Relaxed structures: Fddd TiSi2(001) on P63mc CdS(0001)A

3 cells of TiSi2(001) on 4 of CdS(0001)A, with [310] along [11-20]; the film is strained by +0.9% and +0.3% in the plane and +0.2% along its normal. The learned potential PET-MAD placed the film on the substrate, for up to three pairs of terminations. DFT then relaxed up to 6 Å on each side of the interface, with the rest of the substrate held and the rest of the film rigid, and the same atoms of each slab alone.

The strained slab of Fddd TiSi2(001) alone (36 Si and 18 Ti atoms), relaxed in r2SCAN+rVV10:
54
Lattice="8.2985 0 0 -4.1492 7.1867 0 0 0 24" pbc="T T F"
Si 3.821 1.256 6.722
Ti 0.986 1.406 6.718
Si 6.448 1.557 6.723
Si -0.327 3.65 6.722
Ti 5.136 3.802 6.718
Si 2.301 3.953 6.722
Si 3.821 6.047 6.721
Ti 0.986 6.197 6.718
Si -1.849 6.348 6.722
Si 1.657 0.188 8.844
Si 4.465 0.229 8.845
Ti 7.21 0.208 8.769
Si 0.316 2.624 8.845
Ti 3.061 2.603 8.769
Si 5.806 2.583 8.844
Ti -1.088 4.999 8.769
Si 1.656 4.979 8.844
Si 4.465 5.019 8.845
Si 0.297 0.244 10.94
Si 5.824 0.17 10.94
Si 1.675 2.566 10.94
Si 4.446 2.64 10.94
Si -2.474 4.961 10.94
Si 0.297 5.035 10.94
Ti 3.061 0.207 10.951
Ti -1.089 2.603 10.951
Ti 3.06 4.999 10.951
Ti 5.135 1.405 13.045
Ti 0.986 3.8 13.045
Ti -3.164 6.196 13.045
Si -0.408 1.367 13.051
Si 2.38 1.442 13.052
Si -1.769 3.837 13.052
Si 3.741 3.762 13.051
Si -0.408 6.158 13.051
Si 2.38 6.233 13.052
Si 3.731 1.395 15.148
Si 6.54 1.42 15.149
Si -0.418 3.79 15.148
Si 2.39 3.815 15.149
Si -1.759 6.211 15.149
Si 3.731 6.186 15.148
Ti 0.986 1.407 15.182
Ti 5.135 3.802 15.182
Ti 0.986 6.198 15.182
Si 1.731 0.099 17.25
Ti 7.209 0.204 17.269
Si 4.392 0.317 17.254
Si 5.88 2.495 17.25
Ti 3.06 2.6 17.269
Si 0.243 2.712 17.254
Si 1.731 4.89 17.25
Ti -1.09 4.996 17.269
Si 4.392 5.108 17.254

The interface (28 Cd, 28 S, 36 Si and 18 Ti atoms), relaxed in r2SCAN+rVV10:
110
Lattice="8.2985 0 0 -4.1492 7.1867 0 0 0 48" pbc="T T F"
Cd -0.062 2.398 6.563
S 4.138 4.802 7.495
S 1.906 1.29 7.86
S 6.316 1.287 7.859
S -0.014 4.655 7.861
Cd 4.098 2.542 8.519
Cd 2.188 5.937 8.519
Cd -2.219 5.955 8.536
Cd -0.033 2.427 9.265
S 4.149 2.393 11.129
S -2.072 5.99 11.139
S 2.072 5.99 11.133
S 0.002 2.389 11.637
Cd 2.075 1.198 12.055
Cd 6.224 1.198 12.055
Cd 0 4.791 12.055
Cd 4.149 4.791 12.055
S 2.075 1.198 14.596
S 6.224 1.198 14.596
S 0 4.791 14.596
S 4.149 4.791 14.596
Cd 0 2.396 15.435
Cd 4.149 2.396 15.435
Cd -2.075 5.989 15.435
Cd 2.075 5.989 15.435
S 0 2.396 17.976
S 4.149 2.396 17.976
S -2.075 5.989 17.976
S 2.075 5.989 17.976
Cd 2.075 1.198 18.816
Cd 6.224 1.198 18.816
Cd 0 4.791 18.816
Cd 4.149 4.791 18.816
S 2.075 1.198 21.356
S 6.224 1.198 21.356
S 0 4.791 21.356
S 4.149 4.791 21.356
Cd 0 2.396 22.196
Cd 4.149 2.396 22.196
Cd -2.075 5.989 22.196
Cd 2.075 5.989 22.196
S 4.331 2.272 24.726
S 0.052 2.654 24.719
S -2.306 5.905 24.702
S 2.06 6.049 24.765
Cd 2.075 1.201 25.148
Cd 3.933 4.597 25.61
Cd -0.116 5.094 25.649
Cd 6.527 1.206 25.675
S 2.071 1.06 27.616
S 6.889 1.239 28.24
S 3.644 4.21 28.172
S -0.221 5.397 28.187
Cd 4.396 1.684 28.356
Cd 0.66 2.977 28.446
Cd -2.747 5.88 28.438
Ti 7.454 1.424 30.748
Ti 3.348 3.813 30.743
Ti -0.784 6.134 30.74
Si -3.554 6.323 30.934
Si 1.84 1.443 30.989
Si 4.604 1.494 31.011
Si -2.137 3.728 31.023
Si 0.63 3.755 30.993
Si 2.056 6.064 30.986
Si 2.65 0.245 33.002
Ti 5.396 0.194 33.023
Si 8.123 0.201 33.033
Si -0.15 4.98 33.013
Si -1.481 2.621 33.06
Ti 1.255 2.6 33.132
Si 3.98 2.624 33.051
Ti -2.887 5.018 33.051
Si 2.686 4.999 33.051
Ti 1.249 0.203 35.166
Si 3.995 0.162 35.158
Si 6.786 0.222 35.168
Si -0.164 2.559 35.2
Si 2.658 2.62 35.201
Ti 5.397 2.592 35.17
Si -1.489 5.031 35.172
Ti 1.249 4.982 35.166
Si 4.014 4.96 35.18
Si 0.571 1.433 37.289
Ti 3.326 1.396 37.282
Si 6.082 1.358 37.288
Ti -0.823 3.791 37.282
Si 1.932 3.754 37.288
Si 4.721 3.828 37.289
Si -2.217 6.149 37.288
Si 0.572 6.224 37.289
Ti 3.326 6.187 37.282
Si 1.923 1.386 39.386
Si 4.731 1.411 39.387
Ti 7.476 1.398 39.42
Si 0.582 3.806 39.387
Ti 3.326 3.793 39.42
Si 6.072 3.781 39.386
Si -3.567 6.202 39.387
Ti -0.823 6.189 39.42
Si 1.923 6.177 39.386
Si 8.221 0.09 41.488
Ti 5.4 0.196 41.506
Si 2.584 0.308 41.492
Si 4.072 2.486 41.488
Ti 1.251 2.591 41.506
Si 6.733 2.703 41.492
Si -0.078 4.881 41.488
Ti 5.4 4.987 41.506
Si 2.584 5.099 41.492
